Relaxed structures from a DFT study of Ir(CF3C(O)CC(CF3)O)(CO)2 adsorbed on Ir(111)

They can include metastable forms and reference structures, such as a clean host or a free molecule. Learned potentials proposed many of the starting structures, and made any amorphous part.

A slab (C7F6Ir151O4), relaxed in rev-vdW-DF2 with the first 100 atoms held:
168
Lattice="13.643 0 0 -6.8215 11.8152 0 0 0 30" pbc="T T F"
Ir 1.364 0.788 6
Ir 4.093 0.788 6
Ir 6.821 0.788 6
Ir 9.55 0.788 6
Ir 12.279 0.788 6
Ir 0 3.151 6
Ir 2.729 3.151 6
Ir 5.457 3.151 6
Ir 8.186 3.151 6
Ir 10.914 3.151 6
Ir -1.364 5.514 6
Ir 1.364 5.514 6
Ir 4.093 5.514 6
Ir 6.822 5.514 6
Ir 9.55 5.514 6
Ir -2.729 7.877 6
Ir 0 7.877 6
Ir 2.729 7.877 6
Ir 5.457 7.877 6
Ir 8.186 7.877 6
Ir -4.093 10.24 6
Ir -1.364 10.24 6
Ir 1.364 10.24 6
Ir 4.093 10.24 6
Ir 6.822 10.24 6
Ir 0 0 8.228
Ir 2.729 0 8.228
Ir 5.457 0 8.228
Ir 8.186 0 8.228
Ir 10.914 0 8.228
Ir -1.364 2.363 8.228
Ir 1.364 2.363 8.228
Ir 4.093 2.363 8.228
Ir 6.822 2.363 8.228
Ir 9.55 2.363 8.228
Ir -2.729 4.726 8.228
Ir 0 4.726 8.228
Ir 2.729 4.726 8.228
Ir 5.457 4.726 8.228
Ir 8.186 4.726 8.228
Ir -4.093 7.089 8.228
Ir -1.364 7.089 8.228
Ir 1.364 7.089 8.228
Ir 4.093 7.089 8.228
Ir 6.821 7.089 8.228
Ir -5.457 9.452 8.228
Ir -2.729 9.452 8.228
Ir 0 9.452 8.228
Ir 2.729 9.452 8.228
Ir 5.457 9.452 8.228
Ir 0 1.575 10.456
Ir 2.729 1.575 10.456
Ir 5.457 1.575 10.456
Ir 8.186 1.575 10.456
Ir 10.914 1.575 10.456
Ir -1.364 3.938 10.456
Ir 1.364 3.938 10.456
Ir 4.093 3.938 10.456
Ir 6.822 3.938 10.456
Ir 9.55 3.938 10.456
Ir -2.729 6.301 10.456
Ir 0 6.301 10.456
Ir 2.729 6.301 10.456
Ir 5.457 6.301 10.456
Ir 8.186 6.301 10.456
Ir -4.093 8.665 10.456
Ir -1.364 8.665 10.456
Ir 1.364 8.665 10.456
Ir 4.093 8.665 10.456
Ir 6.821 8.665 10.456
Ir -5.457 11.027 10.456
Ir -2.729 11.027 10.456
Ir 0 11.027 10.456
Ir 2.729 11.027 10.456
Ir 5.457 11.027 10.456
Ir 1.364 0.788 12.684
Ir 4.093 0.788 12.684
Ir 6.821 0.788 12.684
Ir 9.55 0.788 12.684
Ir 12.279 0.788 12.684
Ir 0 3.151 12.684
Ir 2.729 3.151 12.684
Ir 5.457 3.151 12.684
Ir 8.186 3.151 12.684
Ir 10.914 3.151 12.684
Ir -1.364 5.514 12.684
Ir 1.364 5.514 12.684
Ir 4.093 5.514 12.684
Ir 6.822 5.514 12.684
Ir 9.55 5.514 12.684
Ir -2.729 7.877 12.684
Ir 0 7.877 12.684
Ir 2.729 7.877 12.684
Ir 5.457 7.877 12.684
Ir 8.186 7.877 12.684
Ir -4.093 10.24 12.684
Ir -1.364 10.24 12.684
Ir 1.364 10.24 12.684
Ir 4.093 10.24 12.684
Ir 6.822 10.24 12.684
Ir -1.363 2.363 14.893
Ir 1.372 2.358 14.904
Ir 4.105 2.356 14.907
Ir 6.825 2.351 14.917
Ir 9.539 2.354 14.93
Ir -2.727 4.723 14.896
Ir 0.004 4.733 14.9
Ir 2.734 4.721 14.903
Ir 5.461 4.721 14.894
Ir 8.19 4.723 14.899
Ir -4.087 7.091 14.899
Ir -1.356 7.088 14.897
Ir 1.363 7.098 14.915
Ir 4.091 7.088 14.897
Ir 6.825 7.088 14.898
Ir -5.449 9.451 14.9
Ir -2.719 9.468 14.906
Ir 0.001 9.459 14.924
Ir 2.719 9.459 14.905
Ir 5.458 9.451 14.901
Ir -6.817 11.813 14.899
Ir -4.081 11.812 14.907
Ir -1.365 11.81 14.92
Ir 1.352 11.814 14.929
Ir 4.089 11.813 14.902
Ir -0.001 1.574 17.083
Ir 2.712 1.591 17.068
Ir 8.221 1.599 17.146
Ir 10.94 1.579 17.08
Ir -1.363 3.932 17.085
Ir 1.365 3.936 17.085
Ir 4.102 3.938 17.08
Ir 6.819 3.975 17.075
Ir 9.564 3.96 17.079
Ir -2.73 6.296 17.085
Ir 0 6.272 17.08
Ir 2.736 6.292 17.085
Ir 5.46 6.303 17.081
Ir 8.184 6.303 17.084
Ir -1.414 8.622 17.089
Ir 1.411 8.638 17.125
Ir -4.1 8.657 17.085
Ir 4.099 8.661 17.079
Ir 6.82 8.662 17.083
Ir -5.469 11.022 17.079
Ir 2.765 11.024 17.077
Ir 5.464 11.028 17.088
Ir 5.441 1.573 17.158
Ir -2.764 11.012 17.182
Ir -0.004 11.056 17.24
C 5.923 0.397 18.842
O 7.988 1.556 19.195
Ir 0.006 9.227 19.224
C -2.04 11.358 19.354
C 6.925 1.045 19.663
F 3.3 1.429 19.815
O -1.74 10.199 19.925
F -4.348 11.223 20.034
C 3.599 0.147 20.172
C -0.224 7.674 20.254
C 1.434 9.871 20.272
O -0.35 6.712 20.876
O 2.352 10.248 20.86
C 6.801 1.256 21.191
F 5.788 2.117 21.442
F 3.88 0.169 21.488
F 7.926 1.774 21.701
F 6.551 0.092 21.826

A slab (C7F6Ir151O4), relaxed in rev-vdW-DF2 with the first 100 atoms held:
168
Lattice="13.643 0 0 -6.8215 11.8152 0 0 0 30" pbc="T T F"
Ir 1.364 0.788 6
Ir 4.093 0.788 6
Ir 6.821 0.788 6
Ir 9.55 0.788 6
Ir 12.279 0.788 6
Ir 0 3.151 6
Ir 2.729 3.151 6
Ir 5.457 3.151 6
Ir 8.186 3.151 6
Ir 10.914 3.151 6
Ir -1.364 5.514 6
Ir 1.364 5.514 6
Ir 4.093 5.514 6
Ir 6.822 5.514 6
Ir 9.55 5.514 6
Ir -2.729 7.877 6
Ir 0 7.877 6
Ir 2.729 7.877 6
Ir 5.457 7.877 6
Ir 8.186 7.877 6
Ir -4.093 10.24 6
Ir -1.364 10.24 6
Ir 1.364 10.24 6
Ir 4.093 10.24 6
Ir 6.822 10.24 6
Ir 0 0 8.228
Ir 2.729 0 8.228
Ir 5.457 0 8.228
Ir 8.186 0 8.228
Ir 10.914 0 8.228
Ir -1.364 2.363 8.228
Ir 1.364 2.363 8.228
Ir 4.093 2.363 8.228
Ir 6.822 2.363 8.228
Ir 9.55 2.363 8.228
Ir -2.729 4.726 8.228
Ir 0 4.726 8.228
Ir 2.729 4.726 8.228
Ir 5.457 4.726 8.228
Ir 8.186 4.726 8.228
Ir -4.093 7.089 8.228
Ir -1.364 7.089 8.228
Ir 1.364 7.089 8.228
Ir 4.093 7.089 8.228
Ir 6.821 7.089 8.228
Ir -5.457 9.452 8.228
Ir -2.729 9.452 8.228
Ir 0 9.452 8.228
Ir 2.729 9.452 8.228
Ir 5.457 9.452 8.228
Ir 0 1.575 10.456
Ir 2.729 1.575 10.456
Ir 5.457 1.575 10.456
Ir 8.186 1.575 10.456
Ir 10.914 1.575 10.456
Ir -1.364 3.938 10.456
Ir 1.364 3.938 10.456
Ir 4.093 3.938 10.456
Ir 6.822 3.938 10.456
Ir 9.55 3.938 10.456
Ir -2.729 6.301 10.456
Ir 0 6.301 10.456
Ir 2.729 6.301 10.456
Ir 5.457 6.301 10.456
Ir 8.186 6.301 10.456
Ir -4.093 8.665 10.456
Ir -1.364 8.665 10.456
Ir 1.364 8.665 10.456
Ir 4.093 8.665 10.456
Ir 6.821 8.665 10.456
Ir -5.457 11.027 10.456
Ir -2.729 11.027 10.456
Ir 0 11.027 10.456
Ir 2.729 11.027 10.456
Ir 5.457 11.027 10.456
Ir 1.364 0.788 12.684
Ir 4.093 0.788 12.684
Ir 6.821 0.788 12.684
Ir 9.55 0.788 12.684
Ir 12.279 0.788 12.684
Ir 0 3.151 12.684
Ir 2.729 3.151 12.684
Ir 5.457 3.151 12.684
Ir 8.186 3.151 12.684
Ir 10.914 3.151 12.684
Ir -1.364 5.514 12.684
Ir 1.364 5.514 12.684
Ir 4.093 5.514 12.684
Ir 6.822 5.514 12.684
Ir 9.55 5.514 12.684
Ir -2.729 7.877 12.684
Ir 0 7.877 12.684
Ir 2.729 7.877 12.684
Ir 5.457 7.877 12.684
Ir 8.186 7.877 12.684
Ir -4.093 10.24 12.684
Ir -1.364 10.24 12.684
Ir 1.364 10.24 12.684
Ir 4.093 10.24 12.684
Ir 6.822 10.24 12.684
Ir 2.729 0.003 14.898
Ir -1.345 2.351 14.928
Ir 1.356 2.352 14.933
Ir 4.082 2.357 14.91
Ir 6.821 2.361 14.891
Ir 9.555 2.358 14.893
Ir 0.001 4.723 14.901
Ir 2.729 4.721 14.899
Ir 5.457 4.73 14.902
Ir 8.185 4.732 14.895
Ir 10.913 4.724 14.897
Ir -4.094 7.11 14.931
Ir -1.365 7.087 14.899
Ir 1.367 7.087 14.898
Ir 4.098 7.092 14.901
Ir 6.821 7.115 14.926
Ir -2.745 9.442 14.936
Ir -0.004 9.452 14.897
Ir 2.736 9.451 14.901
Ir 5.463 9.459 14.911
Ir 8.183 9.452 14.887
Ir -6.815 11.807 14.891
Ir -1.371 11.81 14.898
Ir 1.369 11.812 14.897
Ir 4.107 11.805 14.914
Ir -0.037 1.582 17.137
Ir 2.752 1.589 17.119
Ir 5.47 1.581 17.078
Ir 8.175 1.577 17.08
Ir 10.877 1.59 17.073
Ir 4.093 3.946 17.085
Ir 6.818 3.926 17.082
Ir 9.542 3.935 17.082
Ir -1.375 3.954 17.086
Ir 1.368 3.962 17.085
Ir -2.711 6.28 17.083
Ir 0 6.301 17.087
Ir 2.725 6.296 17.087
Ir 5.446 6.293 17.091
Ir 8.177 6.255 17.074
Ir 4.065 8.643 17.082
Ir -1.339 8.656 17.08
Ir 1.358 8.665 17.085
Ir -5.4 11.038 17.113
Ir -2.703 11.043 17.082
Ir 0.006 11.026 17.082
Ir 2.712 11.024 17.08
Ir -4.092 8.629 17.156
Ir 6.818 8.62 17.206
Ir 5.401 11.049 17.161
C 7.245 10.383 18.8
O -0.06 0.869 19.146
O -4.646 8.764 19.107
C 6.151 11.373 19.091
C 7.652 9.006 19.173
Ir 1.986 0.38 19.473
C -3.184 11.474 19.926
F 4.274 10.325 20.184
F 7.486 6.937 20.32
C 5.176 11.318 20.278
F 11.309 0.664 20.362
F 5.741 8.237 20.415
C 7.086 8.227 20.367
O -2.231 11.016 20.389
C 2.091 1.559 20.932
F 5.852 11.161 21.446
F 7.55 8.755 21.527
O 2.157 2.335 21.779

A slab (C7F6Ir151O4), relaxed in rev-vdW-DF2 with the first 100 atoms held:
168
Lattice="13.643 0 0 -6.8215 11.8152 0 0 0 30" pbc="T T F"
Ir 1.364 0.788 6
Ir 4.093 0.788 6
Ir 6.821 0.788 6
Ir 9.55 0.788 6
Ir 12.279 0.788 6
Ir 0 3.151 6
Ir 2.729 3.151 6
Ir 5.457 3.151 6
Ir 8.186 3.151 6
Ir 10.914 3.151 6
Ir -1.364 5.514 6
Ir 1.364 5.514 6
Ir 4.093 5.514 6
Ir 6.822 5.514 6
Ir 9.55 5.514 6
Ir -2.729 7.877 6
Ir 0 7.877 6
Ir 2.729 7.877 6
Ir 5.457 7.877 6
Ir 8.186 7.877 6
Ir -4.093 10.24 6
Ir -1.364 10.24 6
Ir 1.364 10.24 6
Ir 4.093 10.24 6
Ir 6.822 10.24 6
Ir 0 0 8.228
Ir 2.729 0 8.228
Ir 5.457 0 8.228
Ir 8.186 0 8.228
Ir 10.914 0 8.228
Ir -1.364 2.363 8.228
Ir 1.364 2.363 8.228
Ir 4.093 2.363 8.228
Ir 6.822 2.363 8.228
Ir 9.55 2.363 8.228
Ir -2.729 4.726 8.228
Ir 0 4.726 8.228
Ir 2.729 4.726 8.228
Ir 5.457 4.726 8.228
Ir 8.186 4.726 8.228
Ir -4.093 7.089 8.228
Ir -1.364 7.089 8.228
Ir 1.364 7.089 8.228
Ir 4.093 7.089 8.228
Ir 6.821 7.089 8.228
Ir -5.457 9.452 8.228
Ir -2.729 9.452 8.228
Ir 0 9.452 8.228
Ir 2.729 9.452 8.228
Ir 5.457 9.452 8.228
Ir 0 1.575 10.456
Ir 2.729 1.575 10.456
Ir 5.457 1.575 10.456
Ir 8.186 1.575 10.456
Ir 10.914 1.575 10.456
Ir -1.364 3.938 10.456
Ir 1.364 3.938 10.456
Ir 4.093 3.938 10.456
Ir 6.822 3.938 10.456
Ir 9.55 3.938 10.456
Ir -2.729 6.301 10.456
Ir 0 6.301 10.456
Ir 2.729 6.301 10.456
Ir 5.457 6.301 10.456
Ir 8.186 6.301 10.456
Ir -4.093 8.665 10.456
Ir -1.364 8.665 10.456
Ir 1.364 8.665 10.456
Ir 4.093 8.665 10.456
Ir 6.821 8.665 10.456
Ir -5.457 11.027 10.456
Ir -2.729 11.027 10.456
Ir 0 11.027 10.456
Ir 2.729 11.027 10.456
Ir 5.457 11.027 10.456
Ir 1.364 0.788 12.684
Ir 4.093 0.788 12.684
Ir 6.821 0.788 12.684
Ir 9.55 0.788 12.684
Ir 12.279 0.788 12.684
Ir 0 3.151 12.684
Ir 2.729 3.151 12.684
Ir 5.457 3.151 12.684
Ir 8.186 3.151 12.684
Ir 10.914 3.151 12.684
Ir -1.364 5.514 12.684
Ir 1.364 5.514 12.684
Ir 4.093 5.514 12.684
Ir 6.822 5.514 12.684
Ir 9.55 5.514 12.684
Ir -2.729 7.877 12.684
Ir 0 7.877 12.684
Ir 2.729 7.877 12.684
Ir 5.457 7.877 12.684
Ir 8.186 7.877 12.684
Ir -4.093 10.24 12.684
Ir -1.364 10.24 12.684
Ir 1.364 10.24 12.684
Ir 4.093 10.24 12.684
Ir 6.822 10.24 12.684
Ir 2.73 -0.001 14.892
Ir 1.362 2.361 14.892
Ir 4.093 2.36 14.887
Ir 6.828 2.361 14.898
Ir 9.563 2.354 14.908
Ir 12.266 2.352 14.926
Ir -2.725 4.723 14.897
Ir 0.003 4.726 14.897
Ir 2.728 4.732 14.9
Ir 5.457 4.726 14.895
Ir 8.187 4.726 14.894
Ir -4.09 7.09 14.896
Ir -1.357 7.091 14.893
Ir 1.364 7.104 14.912
Ir 4.085 7.095 14.902
Ir 6.819 7.089 14.893
Ir -5.457 9.451 14.896
Ir -2.72 9.452 14.903
Ir 0.019 9.454 14.942
Ir 2.729 9.454 14.939
Ir 5.443 9.453 14.904
Ir -1.347 11.804 14.933
Ir 1.369 11.805 14.923
Ir 4.082 11.809 14.933
Ir 6.814 11.811 14.902
Ir 0.02 1.578 17.077
Ir 2.73 1.575 17.079
Ir 5.439 1.605 17.074
Ir 8.154 1.637 17.065
Ir 1.36 3.925 17.081
Ir 4.091 3.933 17.081
Ir -1.357 3.959 17.079
Ir 6.812 3.953 17.083
Ir 9.541 3.966 17.075
Ir -2.736 6.302 17.081
Ir -0.015 6.278 17.081
Ir 2.735 6.261 17.073
Ir 5.462 6.292 17.076
Ir 8.19 6.302 17.079
Ir -1.397 8.644 17.079
Ir 4.166 8.608 17.101
Ir -4.098 8.664 17.083
Ir 6.837 8.663 17.078
Ir -5.454 11.028 17.084
Ir -2.759 11.029 17.078
Ir -0.026 11.038 17.133
Ir 5.491 11.009 17.084
Ir 10.93 1.606 17.154
Ir 1.323 8.614 17.234
Ir 2.709 11.126 17.217
O 11.018 1.372 19.227
O 0.096 11.143 19.194
C 1.352 8.446 19.256
Ir 3.109 9.45 19.251
C 2.476 11.518 19.291
C 1.135 11.518 19.826
C 10.376 0.504 19.876
O 0.674 7.995 20.112
C 3.912 8.622 20.716
F 5.441 11.612 21.095
C 7.576 0.236 21.231
F 6.325 0.719 21.219
C 11.02 0.308 21.28
F 8.397 1.252 21.599
O 4.44 8.102 21.603
F 11.148 1.49 21.904
F 3.522 11.283 22.078
F 0.821 11.08 22.161

A slab (C7F6Ir151O4), relaxed in rev-vdW-DF2 with the first 100 atoms held:
168
Lattice="13.643 0 0 -6.8215 11.8152 0 0 0 30" pbc="T T F"
Ir 1.364 0.788 6
Ir 4.093 0.788 6
Ir 6.821 0.788 6
Ir 9.55 0.788 6
Ir 12.279 0.788 6
Ir 0 3.151 6
Ir 2.729 3.151 6
Ir 5.457 3.151 6
Ir 8.186 3.151 6
Ir 10.914 3.151 6
Ir -1.364 5.514 6
Ir 1.364 5.514 6
Ir 4.093 5.514 6
Ir 6.822 5.514 6
Ir 9.55 5.514 6
Ir -2.729 7.877 6
Ir 0 7.877 6
Ir 2.729 7.877 6
Ir 5.457 7.877 6
Ir 8.186 7.877 6
Ir -4.093 10.24 6
Ir -1.364 10.24 6
Ir 1.364 10.24 6
Ir 4.093 10.24 6
Ir 6.822 10.24 6
Ir 0 0 8.228
Ir 2.729 0 8.228
Ir 5.457 0 8.228
Ir 8.186 0 8.228
Ir 10.914 0 8.228
Ir -1.364 2.363 8.228
Ir 1.364 2.363 8.228
Ir 4.093 2.363 8.228
Ir 6.822 2.363 8.228
Ir 9.55 2.363 8.228
Ir -2.729 4.726 8.228
Ir 0 4.726 8.228
Ir 2.729 4.726 8.228
Ir 5.457 4.726 8.228
Ir 8.186 4.726 8.228
Ir -4.093 7.089 8.228
Ir -1.364 7.089 8.228
Ir 1.364 7.089 8.228
Ir 4.093 7.089 8.228
Ir 6.821 7.089 8.228
Ir -5.457 9.452 8.228
Ir -2.729 9.452 8.228
Ir 0 9.452 8.228
Ir 2.729 9.452 8.228
Ir 5.457 9.452 8.228
Ir 0 1.575 10.456
Ir 2.729 1.575 10.456
Ir 5.457 1.575 10.456
Ir 8.186 1.575 10.456
Ir 10.914 1.575 10.456
Ir -1.364 3.938 10.456
Ir 1.364 3.938 10.456
Ir 4.093 3.938 10.456
Ir 6.822 3.938 10.456
Ir 9.55 3.938 10.456
Ir -2.729 6.301 10.456
Ir 0 6.301 10.456
Ir 2.729 6.301 10.456
Ir 5.457 6.301 10.456
Ir 8.186 6.301 10.456
Ir -4.093 8.665 10.456
Ir -1.364 8.665 10.456
Ir 1.364 8.665 10.456
Ir 4.093 8.665 10.456
Ir 6.821 8.665 10.456
Ir -5.457 11.027 10.456
Ir -2.729 11.027 10.456
Ir 0 11.027 10.456
Ir 2.729 11.027 10.456
Ir 5.457 11.027 10.456
Ir 1.364 0.788 12.684
Ir 4.093 0.788 12.684
Ir 6.821 0.788 12.684
Ir 9.55 0.788 12.684
Ir 12.279 0.788 12.684
Ir 0 3.151 12.684
Ir 2.729 3.151 12.684
Ir 5.457 3.151 12.684
Ir 8.186 3.151 12.684
Ir 10.914 3.151 12.684
Ir -1.364 5.514 12.684
Ir 1.364 5.514 12.684
Ir 4.093 5.514 12.684
Ir 6.822 5.514 12.684
Ir 9.55 5.514 12.684
Ir -2.729 7.877 12.684
Ir 0 7.877 12.684
Ir 2.729 7.877 12.684
Ir 5.457 7.877 12.684
Ir 8.186 7.877 12.684
Ir -4.093 10.24 12.684
Ir -1.364 10.24 12.684
Ir 1.364 10.24 12.684
Ir 4.093 10.24 12.684
Ir 6.822 10.24 12.684
Ir 1.365 2.36 14.896
Ir 4.097 2.362 14.9
Ir 6.823 2.368 14.9
Ir 9.549 2.366 14.896
Ir 12.277 2.36 14.901
Ir -0.003 4.724 14.893
Ir 2.735 4.726 14.898
Ir 5.467 4.748 14.933
Ir 8.184 4.744 14.917
Ir 10.909 4.732 14.908
Ir -4.089 7.091 14.913
Ir -1.38 7.081 14.909
Ir 1.362 7.085 14.906
Ir 4.109 7.074 14.922
Ir 6.833 7.09 14.902
Ir -2.734 9.443 14.907
Ir -0.006 9.444 14.904
Ir 2.736 9.443 14.898
Ir 5.46 9.44 14.907
Ir 8.188 9.435 14.923
Ir -4.094 11.806 14.895
Ir -1.365 11.811 14.898
Ir 1.365 11.811 14.89
Ir 4.096 11.81 14.893
Ir 6.824 11.807 14.899
Ir -0.003 1.574 17.085
Ir 2.72 1.569 17.082
Ir 5.461 1.571 17.085
Ir 8.183 1.559 17.081
Ir 10.916 1.563 17.08
Ir -1.352 3.923 17.079
Ir 1.357 3.929 17.082
Ir 4.063 3.903 17.078
Ir 6.832 3.895 17.081
Ir 9.548 3.887 17.071
Ir -0.008 6.289 17.077
Ir 2.699 6.293 17.082
Ir -1.337 8.675 17.068
Ir 1.363 8.664 17.082
Ir 4.06 8.683 17.077
Ir 6.794 8.698 17.079
Ir -5.461 11.036 17.081
Ir 0.004 11.03 17.08
Ir 2.724 11.026 17.081
Ir 5.445 11.034 17.078
Ir -2.722 11.052 17.083
Ir -2.724 6.266 17.208
Ir 8.239 6.298 17.232
Ir -4.051 8.719 17.178
Ir 5.426 6.258 17.282
C 9.652 6.562 18.817
C 5.428 5.883 19.242
C -4.037 8.047 19.229
Ir 6.849 7.377 19.284
F -1.644 8.239 19.733
O 8.463 8.441 19.848
C 9.303 5.703 19.981
O 4.948 5.185 20.061
F 10.204 3.519 20.248
C -2.904 8.526 20.17
F -2.022 5.184 20.4
C 5.752 8.391 20.41
F -2.966 9.851 20.379
O 8.193 5.751 20.523
C 10.362 4.797 20.678
O 5.037 9.051 21.027
F -3.03 7.905 21.372
F 10.193 4.816 22.006

A slab (C7F6Ir151O4), relaxed in rev-vdW-DF2 with the first 100 atoms held:
168
Lattice="13.643 0 0 -6.8215 11.8152 0 0 0 30" pbc="T T F"
Ir 1.364 0.788 6
Ir 4.093 0.788 6
Ir 6.821 0.788 6
Ir 9.55 0.788 6
Ir 12.279 0.788 6
Ir 0 3.151 6
Ir 2.729 3.151 6
Ir 5.457 3.151 6
Ir 8.186 3.151 6
Ir 10.914 3.151 6
Ir -1.364 5.514 6
Ir 1.364 5.514 6
Ir 4.093 5.514 6
Ir 6.822 5.514 6
Ir 9.55 5.514 6
Ir -2.729 7.877 6
Ir 0 7.877 6
Ir 2.729 7.877 6
Ir 5.457 7.877 6
Ir 8.186 7.877 6
Ir -4.093 10.24 6
Ir -1.364 10.24 6
Ir 1.364 10.24 6
Ir 4.093 10.24 6
Ir 6.822 10.24 6
Ir 0 0 8.228
Ir 2.729 0 8.228
Ir 5.457 0 8.228
Ir 8.186 0 8.228
Ir 10.914 0 8.228
Ir -1.364 2.363 8.228
Ir 1.364 2.363 8.228
Ir 4.093 2.363 8.228
Ir 6.822 2.363 8.228
Ir 9.55 2.363 8.228
Ir -2.729 4.726 8.228
Ir 0 4.726 8.228
Ir 2.729 4.726 8.228
Ir 5.457 4.726 8.228
Ir 8.186 4.726 8.228
Ir -4.093 7.089 8.228
Ir -1.364 7.089 8.228
Ir 1.364 7.089 8.228
Ir 4.093 7.089 8.228
Ir 6.821 7.089 8.228
Ir -5.457 9.452 8.228
Ir -2.729 9.452 8.228
Ir 0 9.452 8.228
Ir 2.729 9.452 8.228
Ir 5.457 9.452 8.228
Ir 0 1.575 10.456
Ir 2.729 1.575 10.456
Ir 5.457 1.575 10.456
Ir 8.186 1.575 10.456
Ir 10.914 1.575 10.456
Ir -1.364 3.938 10.456
Ir 1.364 3.938 10.456
Ir 4.093 3.938 10.456
Ir 6.822 3.938 10.456
Ir 9.55 3.938 10.456
Ir -2.729 6.301 10.456
Ir 0 6.301 10.456
Ir 2.729 6.301 10.456
Ir 5.457 6.301 10.456
Ir 8.186 6.301 10.456
Ir -4.093 8.665 10.456
Ir -1.364 8.665 10.456
Ir 1.364 8.665 10.456
Ir 4.093 8.665 10.456
Ir 6.821 8.665 10.456
Ir -5.457 11.027 10.456
Ir -2.729 11.027 10.456
Ir 0 11.027 10.456
Ir 2.729 11.027 10.456
Ir 5.457 11.027 10.456
Ir 1.364 0.788 12.684
Ir 4.093 0.788 12.684
Ir 6.821 0.788 12.684
Ir 9.55 0.788 12.684
Ir 12.279 0.788 12.684
Ir 0 3.151 12.684
Ir 2.729 3.151 12.684
Ir 5.457 3.151 12.684
Ir 8.186 3.151 12.684
Ir 10.914 3.151 12.684
Ir -1.364 5.514 12.684
Ir 1.364 5.514 12.684
Ir 4.093 5.514 12.684
Ir 6.822 5.514 12.684
Ir 9.55 5.514 12.684
Ir -2.729 7.877 12.684
Ir 0 7.877 12.684
Ir 2.729 7.877 12.684
Ir 5.457 7.877 12.684
Ir 8.186 7.877 12.684
Ir -4.093 10.24 12.684
Ir -1.364 10.24 12.684
Ir 1.364 10.24 12.684
Ir 4.093 10.24 12.684
Ir 6.822 10.24 12.684
Ir 2.729 -0.001 14.918
Ir 4.087 2.347 14.917
Ir -1.354 2.357 14.902
Ir 1.382 2.351 14.91
Ir 6.822 2.351 14.906
Ir 9.549 2.356 14.895
Ir -2.726 4.726 14.888
Ir 0.006 4.72 14.898
Ir 2.733 4.717 14.893
Ir 5.461 4.719 14.899
Ir 8.191 4.725 14.89
Ir -4.09 7.106 14.928
Ir -1.363 7.092 14.901
Ir 1.365 7.089 14.9
Ir 4.095 7.086 14.895
Ir 6.827 7.085 14.899
Ir -5.442 9.453 14.914
Ir -2.726 9.463 14.926
Ir -0.005 9.475 14.928
Ir 2.727 9.454 14.896
Ir 5.465 9.45 14.892
Ir -6.808 11.808 14.901
Ir -1.376 11.81 14.909
Ir 1.351 11.802 14.921
Ir 4.099 11.812 14.902
Ir -0.024 1.581 17.061
Ir 5.473 1.615 17.059
Ir 8.226 1.597 17.076
Ir 10.919 1.575 17.082
Ir -1.365 3.94 17.079
Ir 4.095 3.947 17.078
Ir 6.834 3.947 17.08
Ir 9.558 3.938 17.081
Ir 1.363 3.952 17.079
Ir -2.718 6.276 17.078
Ir 0.002 6.29 17.086
Ir 2.737 6.294 17.079
Ir 5.458 6.297 17.084
Ir 8.176 6.277 17.078
Ir -4.095 8.625 17.147
Ir -1.352 8.617 17.074
Ir 1.391 8.632 17.073
Ir 6.792 8.645 17.074
Ir 4.1 8.656 17.079
Ir 2.762 11.023 17.08
Ir 5.466 11.017 17.075
Ir 2.708 1.612 17.216
Ir -5.466 11.028 17.155
Ir -2.76 11.032 17.238
Ir 0.046 10.985 17.276
C -4.231 11.216 18.843
O -4.136 8.853 19.196
C 0.025 10.612 19.239
Ir 5.505 0.337 19.275
C 2.692 0.845 19.289
C -4.191 10.028 19.674
F 0.32 1.081 19.789
O 3.853 1.199 19.933
C 1.57 1.492 20.15
F 1.597 2.842 20.059
O 0.458 9.892 20.069
C 6.579 1.342 20.431
O 7.28 2.001 21.063
C -4.282 10.015 21.218
F 1.711 1.193 21.454
F -5.539 10.348 21.591
F -4.014 8.795 21.704
F -3.415 10.883 21.775
